Relaxed structures from a DFT study of randomly placed Si vacancies in TiSi2 (Cmcm); 12.1 per 100 lattice sites, or 18% of the Si sites

They can include metastable forms, forms that only their symmetry keeps from distorting, and reference structures, such as a clean host or a free molecule. Many lattices were held, and may come from another functional. Learned potentials proposed many of the starting structures, and made any amorphous part.

A periodic cell (108 Si and 66 Ti atoms), relaxed in PBEsol with the lattice free:
174
Lattice="1.7347 -6.6196 -10.4981 13.9498 -0.0192 3.5231 0.0356 -13.1931 6.9753" pbc="T T T"
Si 3.436 -7.242 -7.995
Si 1.679 -9.916 -7.911
Si 6.969 -7.441 -7.88
Ti 1.705 -5.261 -7.873
Si 10.483 -7.284 -7.8
Si 1.677 -12.592 -6.275
Si 3.481 -9.92 -6.168
Ti 8.71 -7.934 -6.16
Si 5.209 -12.444 -6.124
Ti 12.225 -8.012 -6.131
Ti 15.645 -7.983 -6.147
Ti 1.754 -7.943 -6.128
Ti 5.208 -7.949 -6.147
Si 3.485 -5.802 -6.144
Si 7.04 -5.81 -6.127
Si 7.092 -9.944 -6.039
Si 13.945 -6.004 -6.049
Si 10.286 -9.966 -5.931
Si 10.479 -7.287 -4.459
Si 3.472 -16.545 -4.441
Si 5.245 -14.11 -4.399
Si 1.665 -14.024 -4.379
Ti 10.783 -12.052 -4.402
Ti 3.448 -11.883 -4.399
Ti 6.906 -11.918 -4.382
Si 1.705 -9.904 -4.404
Si 5.237 -9.899 -4.38
Si 12.212 -9.922 -4.383
Si 6.997 -7.461 -4.366
Si 3.477 -7.39 -4.36
Ti 1.706 -5.295 -4.391
Ti 5.247 -5.287 -4.388
Ti 8.723 -5.262 -4.35
Ti 12.215 -5.315 -4.413
Ti 13.782 -12 -4.324
Si 3.553 -3.26 -4.278
Si 10.211 -9.956 -2.956
Si 8.84 -12.573 -2.922
Si 5.246 -16.523 -2.684
Si 8.755 -16.466 -2.72
Ti 10.684 -14.49 -2.711
Si 7.114 -9.931 -2.706
Si 13.899 -5.968 -2.675
Si 1.741 -16.532 -2.648
Ti 3.465 -14.523 -2.636
Ti 7 -14.52 -2.629
Ti 13.8 -14.409 -2.577
Si 1.711 -12.381 -2.622
Si 5.213 -12.434 -2.634
Si 3.473 -9.926 -2.6
Si 13.891 -9.944 -2.616
Ti 1.71 -7.965 -2.62
Ti 12.144 -7.999 -2.647
Ti 5.235 -7.941 -2.615
Ti 8.753 -7.88 -2.588
Si 10.487 -5.756 -2.633
Si 3.453 -5.73 -2.599
Si 6.985 -5.749 -2.606
Si 1.77 -3.338 -2.591
Si 8.752 -3.297 -2.626
Si 5.26 -3.278 -2.433
Si 10.554 -16.476 -0.955
Si 8.835 -13.928 -0.982
Ti 10.565 -11.834 -1.039
Ti 12.268 -18.484 -0.877
Ti 5.299 -18.445 -0.891
Ti 8.79 -18.449 -0.944
Si 3.51 -16.507 -0.908
Si 7.069 -16.485 -0.874
Si 1.698 -14.021 -0.883
Si 5.246 -14.04 -0.87
Ti 3.487 -11.871 -0.852
Ti 7.047 -11.881 -0.932
Ti 13.936 -11.927 -0.921
Si 1.648 -9.919 -0.852
Si 5.326 -9.917 -0.871
Si 8.82 -9.887 -0.872
Si 13.872 -7.524 -0.872
Si 3.466 -7.406 -0.865
Ti 5.231 -5.337 -0.867
Si 10.512 -3.292 -0.898
Si 13.917 -16.458 -0.831
Si 7.003 -7.408 -0.848
Si 10.511 -7.427 -0.835
Ti 1.641 -5.326 -0.814
Ti 8.762 -5.297 -0.842
Ti 12.21 -5.284 -0.834
Si 13.903 -3.304 -0.788
Ti 10.561 -14.459 0.725
Si 5.287 -3.334 0.706
Ti 7.091 -14.516 0.808
Si 12.237 -12.499 0.768
Si 8.825 -12.307 0.837
Si 13.835 -10 0.835
Ti 10.467 -1.301 0.837
Si 1.743 -16.522 0.879
Si 5.275 -16.475 0.874
Si 8.895 -16.499 0.909
Si 12.152 -16.508 0.912
Ti 3.455 -14.55 0.857
Ti 13.869 -14.528 0.919
Si 5.274 -12.572 0.947
Si 1.696 -12.391 0.892
Si 3.509 -9.918 0.884
Ti 1.743 -7.968 0.883
Ti 5.247 -7.923 0.897
Ti 8.753 -7.92 0.902
Si 13.921 -5.884 0.904
Si 3.497 -5.763 0.891
Si 7.006 -5.735 0.897
Si 1.793 -3.309 0.852
Si 8.792 -3.318 0.894
Ti 3.491 -1.333 0.882
Ti 7.017 -1.315 0.915
Si 10.447 -9.981 0.965
Si 7.057 -9.93 0.971
Ti 12.166 -7.983 0.992
Si 10.483 -5.769 0.966
Si 12.12 -3.327 0.97
Si 8.84 -14.075 2.553
Ti 10.589 -12.014 2.594
Ti 3.49 -11.869 2.564
Ti 7.03 -11.921 2.616
Si 3.454 -7.466 2.647
Ti 1.758 -5.271 2.631
Si 3.591 -3.293 2.583
Si 7.008 -3.289 2.585
Si 12.193 -0.709 2.554
Si 6.996 -16.46 2.66
Si 13.892 -16.505 2.698
Si 1.818 -13.891 2.694
Ti 13.912 -11.923 2.657
Si 12.215 -9.972 2.73
Si 1.77 -9.912 2.701
Si 5.206 -9.916 2.69
Si 13.902 -7.486 2.723
Si 7.042 -7.41 2.682
Ti 5.282 -5.294 2.685
Ti 8.712 -5.259 2.709
Ti 12.271 -5.317 2.707
Si 13.948 -3.315 2.662
Si 10.451 -7.255 2.82
Si 10.212 -9.966 4.101
Ti 7.044 -14.457 4.274
Si 5.206 -12.499 4.319
Si 8.839 -12.41 4.339
Si 7.099 -9.875 4.306
Ti 10.558 -14.553 4.358
Ti 14.002 -14.557 4.444
Ti 3.481 -14.515 4.405
Ti 1.682 -7.904 4.39
Ti 5.27 -7.901 4.366
Si 12.169 -3.376 4.377
Ti 12.132 -8.056 4.531
Ti 8.745 -7.872 4.548
Si 13.878 -10.004 4.576
Si 13.876 -6.074 4.592
Si 7.063 -5.912 4.583
Si 5.269 -9.874 6.024
Si 5.315 -14.135 6.079
Si 8.745 -14.129 6.064
Si 12.25 -13.813 6.051
Ti 7.038 -11.871 6.089
Ti 3.502 -11.848 6.138
Ti 10.594 -11.841 6.051
Si 8.825 -9.874 6.118
Si 1.763 -13.7 6.158
Ti 13.979 -11.972 6.279
Si 5.263 -12.426 7.829
Si 8.841 -12.42 7.805
Si 10.613 -9.927 7.799
Si 13.824 -9.86 7.814
Ti 14.021 -14.521 7.908
Ti 13.926 -11.867 9.576

A periodic cell (108 Si and 66 Ti atoms), relaxed in PBEsol with the lattice free:
174
Lattice="-8.7472 6.5917 6.989 3.5373 13.2196 -3.4818 -10.5287 -0.0336 -10.4912" pbc="T T T"
Ti -6.946 11.89 -13.121
Ti -8.681 8.062 -11.448
Si -8.736 12.3 -11.403
Si -5.271 12.314 -11.329
Si -10.474 7.292 -9.791
Ti -8.766 5.311 -9.728
Si -5.258 14.074 -9.654
Si -10.459 3.312 -9.62
Si -6.966 7.514 -9.633
Si -8.733 9.846 -9.601
Si -5.323 9.834 -9.59
Ti -10.455 11.826 -9.617
Ti -6.991 11.86 -9.562
Ti -3.466 11.875 -9.614
Si -8.736 13.91 -9.598
Si -10.507 16.478 -9.584
Si -12.216 13.749 -9.472
Ti -10.594 1.289 -7.904
Si -12.269 3.273 -7.911
Si -7.062 5.737 -7.886
Si -10.467 5.751 -7.894
Ti -12.252 7.877 -7.886
Ti -8.766 7.874 -7.907
Si -14.029 9.924 -7.941
Si -10.463 9.883 -7.853
Si -3.53 9.859 -7.868
Si -5.225 12.455 -7.851
Ti -14.055 14.509 -7.862
Ti -5.251 7.881 -7.779
Si -7.071 9.883 -7.797
Si -8.778 12.281 -7.804
Si -1.768 12.406 -7.802
Ti -10.459 14.521 -7.843
Ti -7.003 14.522 -7.835
Si -12.305 16.47 -7.845
Si -10.434 3.264 -6.164
Si -12.288 13.802 -6.223
Si -7.053 3.296 -6.148
Ti -15.78 5.244 -6.063
Ti -12.319 5.255 -6.126
Ti -8.75 5.261 -6.069
Ti -5.283 5.282 -6.114
Si -14.037 7.423 -6.098
Si -7.064 7.389 -6.074
Si -10.484 7.469 -6.133
Si -15.803 9.942 -6.143
Si -12.303 9.889 -6.141
Si -1.717 9.868 -6.052
Ti -3.522 11.836 -6.066
Ti -13.992 11.858 -6.083
Ti -10.57 11.857 -6.089
Ti -6.925 11.883 -6.08
Ti 0.043 11.853 -6.134
Si -8.741 13.95 -6.086
Si -5.202 14.088 -6.064
Si -1.773 14.129 -6.107
Si -14.073 16.445 -6.052
Si -10.482 16.485 -6.098
Si -6.967 16.467 -6.072
Ti -12.279 18.44 -6.106
Si -3.488 7.221 -5.961
Si -5.265 9.859 -6.042
Si -17.77 10.007 -4.563
Ti -15.873 7.965 -4.456
Ti -7.028 1.312 -4.398
Si -12.24 3.298 -4.402
Si -5.278 3.312 -4.354
Si -17.552 5.812 -4.38
Si -10.53 5.83 -4.379
Ti -12.258 7.925 -4.382
Si -10.457 9.889 -4.392
Si -8.756 12.254 -4.386
Si -1.704 12.417 -4.385
Si -15.76 12.579 -4.422
Ti -13.928 14.487 -4.36
Ti -10.517 14.507 -4.392
Si -8.707 3.307 -4.315
Ti -8.797 7.89 -4.304
Ti -5.253 7.896 -4.32
Ti -1.689 7.931 -4.303
Si -14.074 9.895 -4.277
Si -7.093 9.875 -4.349
Si -3.46 9.862 -4.292
Si 0.141 9.915 -4.324
Si -12.238 12.522 -4.272
Ti -7.03 14.508 -4.326
Ti -3.468 14.52 -4.296
Si -12.265 16.461 -4.333
Si -8.712 16.492 -4.303
Si -7 5.88 -4.222
Si -14.041 6.01 -4.231
Si -5.233 12.59 -4.234
Si -3.427 7.148 -2.7
Si 1.777 13.857 -2.743
Si -3.481 3.263 -2.598
Ti -12.221 5.229 -2.596
Ti -8.854 5.267 -2.571
Ti -5.181 5.263 -2.621
Si -17.49 7.424 -2.589
Si -10.55 7.44 -2.572
Si -12.244 9.876 -2.628
Si -5.3 9.864 -2.616
Ti -10.492 11.815 -2.61
Ti -14.03 11.924 -2.626
Ti -7.014 11.863 -2.595
Ti -3.452 11.857 -2.593
Ti 0.017 11.877 -2.646
Si -8.794 13.901 -2.604
Si -1.736 13.968 -2.577
Si -10.527 16.435 -2.6
Ti -8.794 18.438 -2.595
Si -8.766 9.846 -2.539
Si -1.664 9.871 -2.51
Si -6.858 16.473 -2.542
Si -3.533 16.484 -2.536
Ti -1.593 5.051 -2.425
Si -6.987 5.944 -1.035
Si -14.023 5.968 -0.997
Ti -3.544 1.31 -0.886
Si -8.732 3.278 -0.859
Si -5.348 3.311 -0.898
Ti -12.323 7.933 -0.876
Ti -8.738 7.911 -0.86
Ti -5.193 7.883 -0.924
Ti -1.78 7.878 -0.891
Si -14.057 9.912 -0.948
Si -12.238 12.505 -0.908
Si -5.247 12.541 -0.937
Si -8.722 16.477 -0.866
Si -3.453 5.703 -0.843
Ti -15.714 7.906 -0.843
Si -6.937 9.865 -0.796
Si -3.53 9.894 -0.836
Si -8.774 12.26 -0.82
Si -1.676 12.28 -0.837
Ti -10.493 14.513 -0.807
Ti -7.076 14.461 -0.838
Ti -3.397 14.484 -0.798
Ti 0.035 14.539 -0.848
Si -10.544 6.007 -0.723
Si -3.491 3.301 0.8
Ti -8.697 5.301 0.805
Ti -5.307 5.261 0.849
Ti -3.51 11.901 0.837
Ti -1.78 5.313 0.949
Si -6.994 7.291 0.909
Si -13.988 7.365 0.887
Si -3.512 7.473 0.875
Si -12.294 9.88 0.913
Si -8.758 9.887 0.883
Si -1.673 9.896 0.858
Ti -10.518 11.865 0.933
Ti -6.979 11.873 0.912
Si -8.759 13.943 0.927
Si -5.255 14.087 0.853
Si -6.916 16.457 0.856
Si -3.571 16.507 0.86
Ti -5.276 18.482 0.992
Si -5.273 3.316 2.626
Si -10.456 5.827 2.552
Si -3.589 5.837 2.625
Ti -12.238 7.845 2.627
Ti -8.825 7.875 2.563
Ti -5.248 7.996 2.646
Si -10.514 9.857 2.612
Si -5.171 12.46 2.625
Si -7.129 9.923 2.712
Ti -7.004 14.464 2.65
Si -5.342 16.501 2.748
Si -8.806 12.417 2.754
Si -7.054 7.274 4.253
Ti -6.942 12.077 4.34
Si -10.521 7.217 4.464
Ti -8.739 7.93 6.104

A periodic cell (108 Si and 66 Ti atoms), relaxed in PBEsol with the lattice free:
174
Lattice="10.5955 -0.0105 6.9901 -3.5395 -13.1366 3.5274 8.8429 -6.5437 -10.4943" pbc="T T T"
Ti 8.81 -7.941 -9.616
Si 10.564 -8.615 -7.958
Si 7.029 -7.471 -7.853
Ti 7.13 -11.887 -7.846
Si 10.647 -5.919 -6.307
Ti 12.338 -7.958 -6.242
Ti 7.058 -14.503 -6.135
Si 5.335 -12.34 -6.101
Si 8.865 -12.316 -6.089
Ti 5.272 -7.906 -6.079
Ti 8.854 -7.893 -6.138
Si 7.02 -5.671 -6.135
Si 10.543 -9.957 -6.012
Si 7.109 -19.178 -5.909
Si 5.207 -16.409 -5.717
Si 10.621 -16.357 -4.454
Si 8.674 -9.851 -4.455
Ti 8.885 -5.298 -4.472
Ti 5.26 -18.548 -4.35
Ti 8.934 -18.319 -4.412
Si 5.27 -14.081 -4.359
Si 8.808 -14.09 -4.352
Si 12.391 -13.824 -4.401
Ti 3.478 -11.827 -4.387
Si 12.392 -9.877 -4.375
Si 3.515 -7.432 -4.353
Si 10.66 -7.37 -4.427
Ti 5.258 -5.258 -4.374
Ti 12.29 -5.229 -4.402
Ti 7.07 -11.872 -4.323
Ti 10.627 -11.866 -4.286
Ti 14.112 -11.856 -4.335
Si 15.867 -9.806 -4.344
Si 7.061 -7.254 -4.323
Si 5.168 -16.432 -2.87
Si 14.078 -6.008 -2.767
Si 6.964 -9.841 -2.673
Si 10.546 -5.746 -2.653
Si 1.95 -16.458 -2.624
Si 12.388 -16.396 -2.573
Ti 10.625 -14.462 -2.643
Ti 3.524 -14.411 -2.556
Ti 7 -14.397 -2.582
Ti 14.134 -14.437 -2.624
Si 8.803 -12.364 -2.615
Si 5.255 -12.3 -2.625
Si 15.917 -12.228 -2.568
Si 3.537 -9.852 -2.619
Si 10.543 -9.879 -2.64
Si 14.144 -9.854 -2.556
Ti 5.248 -7.873 -2.573
Ti 8.866 -7.889 -2.642
Ti 12.306 -7.918 -2.616
Ti 15.882 -7.884 -2.624
Si 3.553 -5.705 -2.609
Si 17.634 -5.732 -2.598
Si 5.293 -3.26 -2.622
Si 10.558 -19.055 -2.529
Si 12.364 -12.533 -2.463
Si 6.995 -16.415 -1.017
Si 7.071 -7.143 -1.009
Ti 12.354 -18.416 -0.858
Si 10.602 -16.413 -0.873
Si 8.864 -14.004 -0.882
Si 15.878 -14.04 -0.882
Ti 7.041 -11.817 -0.863
Ti 10.528 -11.801 -0.867
Si 14.112 -7.488 -0.892
Si 10.583 -7.37 -0.888
Si 3.47 -7.309 -0.859
Ti 15.814 -5.332 -0.921
Ti 1.749 -5.216 -0.877
Ti 5.315 -5.207 -0.863
Ti 8.834 -5.21 -0.887
Ti 12.367 -5.242 -0.916
Si 7.057 -3.255 -0.922
Si 10.561 -3.257 -0.948
Si 1.77 -0.909 -0.861
Si 14.22 -16.385 -0.803
Si 1.748 -14.006 -0.819
Si 5.271 -13.789 -0.765
Ti 3.483 -11.781 -0.819
Ti 14.136 -11.825 -0.847
Si 12.313 -9.87 -0.812
Si 1.723 -9.793 -0.779
Si 8.714 -9.821 -0.849
Si 5.283 -9.839 -0.736
Si 5.243 -16.419 0.76
Si 8.815 -16.429 0.825
Si 12.384 -16.417 0.848
Si 12.319 -12.508 0.788
Ti 8.809 -7.851 0.825
Ti 5.268 -7.769 0.822
Si -0.012 -5.857 0.838
Si 12.353 -3.289 0.844
Ti -0.054 -14.423 0.873
Ti 3.498 -14.433 0.92
Ti 7.087 -14.447 0.88
Ti 10.551 -14.449 0.929
Ti 14.099 -14.384 0.868
Si 8.776 -12.298 0.895
Si 10.479 -9.856 0.948
Si 14.132 -9.841 0.893
Ti 12.314 -7.875 0.885
Ti 1.83 -7.799 0.916
Si 7.092 -5.769 0.884
Si 10.587 -5.772 0.88
Si 14.102 -5.821 0.867
Si 3.517 -5.579 0.905
Si 5.369 -3.258 0.862
Si 8.85 -3.269 0.862
Ti 3.549 -1.462 0.878
Si 1.769 -12.448 0.999
Si 3.522 -9.8 0.99
Si 7.015 -9.83 1.035
Si 0.003 -9.822 1.098
Si 5.271 -13.701 2.532
Si 12.369 -14.027 2.635
Ti 3.519 -11.78 2.64
Ti 10.631 -11.833 2.628
Si 12.346 -9.852 2.623
Si 0.021 -7.533 2.627
Si 7.071 -7.517 2.605
Si 10.543 -7.436 2.644
Ti 1.678 -5.162 2.605
Ti 5.366 -5.209 2.608
Ti 8.836 -5.214 2.649
Ti 12.35 -5.236 2.638
Si 14.183 -3.276 2.591
Si 7.069 -3.245 2.618
Si 5.284 -0.868 2.581
Si 10.643 -16.43 2.661
Si 8.821 -13.902 2.659
Ti -0.035 -11.904 2.691
Ti 7.061 -11.822 2.657
Si 3.558 -7.103 2.714
Si 10.622 -3.259 2.65
Si 0.143 -9.829 4.14
Si 1.768 -12.501 4.276
Si 7.082 -9.857 4.307
Ti 7.076 -1.297 4.339
Ti 3.608 -14.417 4.386
Ti 7.033 -14.428 4.365
Ti 10.566 -14.45 4.399
Si 12.357 -12.36 4.402
Si 5.288 -12.203 4.379
Si 8.836 -12.19 4.385
Si 3.567 -9.848 4.363
Si 10.529 -9.843 4.436
Ti 5.33 -7.851 4.414
Ti 8.808 -7.867 4.394
Ti 12.36 -7.876 4.382
Ti 1.814 -7.788 4.381
Si 7.034 -5.811 4.377
Si 5.307 -3.293 4.403
Si 8.84 -3.268 4.425
Si 12.406 -3.264 4.434
Ti 10.574 -1.278 4.361
Si 10.575 -5.949 4.491
Si 5.311 -13.851 6.149
Si 8.796 -13.854 6.14
Si 5.327 -9.823 6.093
Ti 8.785 -5.204 6.128
Si 10.614 -3.277 6.109
Si 8.788 -0.836 6.14
Ti 3.481 -11.827 6.166
Ti 7.07 -11.787 6.157
Ti 10.629 -11.842 6.173
Si 8.807 -9.809 6.221
Si 7.12 -7.418 6.183
Si 5.335 -12.235 7.939
Si 8.795 -12.238 7.949
Ti 8.83 -7.823 7.918
Ti 7.079 -11.84 9.782

A periodic cell (108 Si and 66 Ti atoms), relaxed in PBEsol with the lattice free:
174
Lattice="10.5866 -0.0064 7.0082 -3.5375 -13.1251 3.5304 8.8327 -6.5413 -10.5211" pbc="T T T"
Ti 8.817 -7.899 -9.662
Ti 7.113 -11.793 -7.867
Si 10.599 -7.626 -7.917
Si 7.03 -7.531 -7.868
Ti 7.048 -14.421 -6.158
Ti 12.371 -7.919 -6.174
Si 7.015 -5.699 -6.162
Si 10.622 -5.743 -6.207
Si 7.089 -18.887 -6.081
Si 5.32 -12.3 -6.121
Si 8.851 -12.294 -6.111
Si 10.527 -9.892 -6.143
Ti 5.269 -7.929 -6.087
Ti 8.818 -7.867 -6.091
Si 5.413 -16.43 -5.792
Si 10.54 -16.389 -4.467
Si 8.721 -9.862 -4.467
Ti 5.281 -18.583 -4.365
Ti 8.893 -18.415 -4.403
Si 5.279 -14.055 -4.371
Si 8.791 -14.06 -4.369
Si 12.358 -13.834 -4.424
Ti 14.082 -11.86 -4.356
Ti 3.47 -11.828 -4.397
Si 12.344 -9.879 -4.408
Si 15.849 -9.815 -4.36
Si 3.508 -7.434 -4.366
Si 10.641 -7.364 -4.413
Ti 5.246 -5.27 -4.4
Ti 8.828 -5.298 -4.448
Ti 12.307 -5.233 -4.385
Ti 10.612 -11.857 -4.314
Ti 7.062 -11.848 -4.339
Si 7.034 -7.244 -4.308
Si 5.235 -16.433 -2.921
Si 14.078 -6.022 -2.761
Ti 10.598 -14.46 -2.658
Si 6.969 -9.837 -2.691
Si 5.327 -3.274 -2.669
Si 1.938 -16.462 -2.639
Si 12.367 -16.388 -2.586
Ti 3.533 -14.433 -2.576
Ti 7.002 -14.388 -2.584
Ti 14.117 -14.428 -2.634
Si 8.797 -12.355 -2.624
Si 5.25 -12.297 -2.637
Si 15.893 -12.204 -2.588
Si 3.526 -9.853 -2.632
Si 10.533 -9.884 -2.639
Si 14.109 -9.863 -2.586
Ti 5.235 -7.877 -2.578
Ti 8.852 -7.892 -2.638
Ti 12.29 -7.92 -2.615
Ti 15.876 -7.9 -2.625
Si 17.628 -5.752 -2.6
Si 3.545 -5.709 -2.621
Si 10.529 -5.746 -2.649
Si 10.561 -19.046 -2.533
Si 12.342 -12.527 -2.489
Si 6.996 -16.416 -1.023
Si 7.053 -7.139 -1.01
Ti 12.349 -18.406 -0.858
Si 10.606 -16.398 -0.868
Si 8.859 -13.995 -0.882
Si 15.864 -13.994 -0.893
Ti 7.033 -11.817 -0.869
Ti 10.52 -11.804 -0.868
Ti 14.107 -11.827 -0.86
Si 8.705 -9.821 -0.851
Si 14.103 -7.505 -0.891
Si 10.567 -7.371 -0.885
Si 3.457 -7.311 -0.868
Ti 15.806 -5.34 -0.924
Ti 1.737 -5.231 -0.881
Ti 5.298 -5.194 -0.867
Ti 8.817 -5.212 -0.881
Ti 12.357 -5.25 -0.916
Si 10.553 -3.262 -0.945
Si 7.041 -3.249 -0.914
Si 1.777 -0.915 -0.871
Si 14.221 -16.374 -0.799
Si 1.76 -14.021 -0.836
Si 5.271 -13.788 -0.778
Ti 3.484 -11.78 -0.842
Si 12.301 -9.871 -0.811
Si 1.715 -9.791 -0.793
Si 5.278 -9.839 -0.753
Si 5.244 -16.413 0.77
Si 8.808 -16.423 0.83
Si 12.312 -12.518 0.79
Ti 8.79 -7.852 0.826
Ti 5.253 -7.77 0.819
Si 12.343 -3.298 0.849
Si 12.385 -16.41 0.853
Ti -0.041 -14.42 0.856
Ti 3.51 -14.424 0.913
Ti 7.081 -14.444 0.88
Ti 10.54 -14.445 0.933
Ti 14.112 -14.381 0.876
Si 8.766 -12.295 0.897
Si 10.463 -9.861 0.949
Si 14.118 -9.853 0.892
Ti 12.299 -7.879 0.885
Ti 1.811 -7.793 0.911
Si -0.025 -5.819 0.852
Si 7.071 -5.769 0.888
Si 10.573 -5.775 0.882
Si 14.088 -5.834 0.865
Si 3.503 -5.59 0.905
Si 8.84 -3.276 0.866
Si 5.342 -3.236 0.87
Ti 3.564 -1.377 0.863
Si 1.796 -12.442 0.965
Si 3.514 -9.798 0.971
Si 6.995 -9.833 1.03
Si -0.008 -9.815 1.079
Si 5.269 -13.696 2.541
Si 12.368 -14.039 2.634
Ti 3.517 -11.765 2.643
Ti 10.624 -11.838 2.631
Si 12.332 -9.853 2.625
Si -0.004 -7.503 2.623
Si 7.052 -7.519 2.609
Si 10.527 -7.439 2.644
Ti 1.684 -5.216 2.618
Ti 5.34 -5.204 2.613
Ti 12.338 -5.242 2.639
Si 14.168 -3.283 2.601
Si 7.06 -3.25 2.624
Si 5.306 -0.896 2.604
Si 10.635 -16.427 2.662
Si 8.811 -13.897 2.663
Ti 0.027 -11.906 2.653
Ti 7.058 -11.815 2.665
Si 3.546 -7.118 2.723
Ti 8.821 -5.219 2.652
Si 10.613 -3.264 2.658
Si 1.784 -12.485 4.303
Si -0.098 -9.877 4.266
Si 7.068 -9.858 4.323
Ti 3.61 -14.409 4.394
Ti 7.027 -14.425 4.373
Ti 10.56 -14.449 4.402
Si 12.35 -12.374 4.405
Si 5.284 -12.201 4.389
Si 8.826 -12.191 4.39
Si 3.532 -9.854 4.399
Si 10.513 -9.847 4.437
Ti 5.312 -7.856 4.422
Ti 8.792 -7.87 4.395
Ti 12.34 -7.875 4.383
Ti 1.777 -7.824 4.383
Si 7.015 -5.814 4.379
Si 5.297 -3.297 4.418
Si 8.839 -3.278 4.44
Si 12.398 -3.269 4.449
Ti 7.08 -1.31 4.359
Ti 10.567 -1.285 4.366
Si 10.561 -5.949 4.488
Si 8.791 -13.852 6.148
Si 5.311 -9.82 6.108
Ti 8.774 -5.212 6.131
Si 10.62 -3.271 6.149
Si 5.307 -13.856 6.156
Ti 3.48 -11.826 6.182
Ti 7.062 -11.784 6.169
Ti 10.624 -11.842 6.175
Si 8.796 -9.804 6.229
Si 7.104 -7.412 6.19
Si 8.784 -0.841 6.152
Si 5.315 -12.243 7.939
Ti 8.82 -7.807 7.918
Si 8.799 -12.233 7.953
Ti 7.037 -11.847 9.74
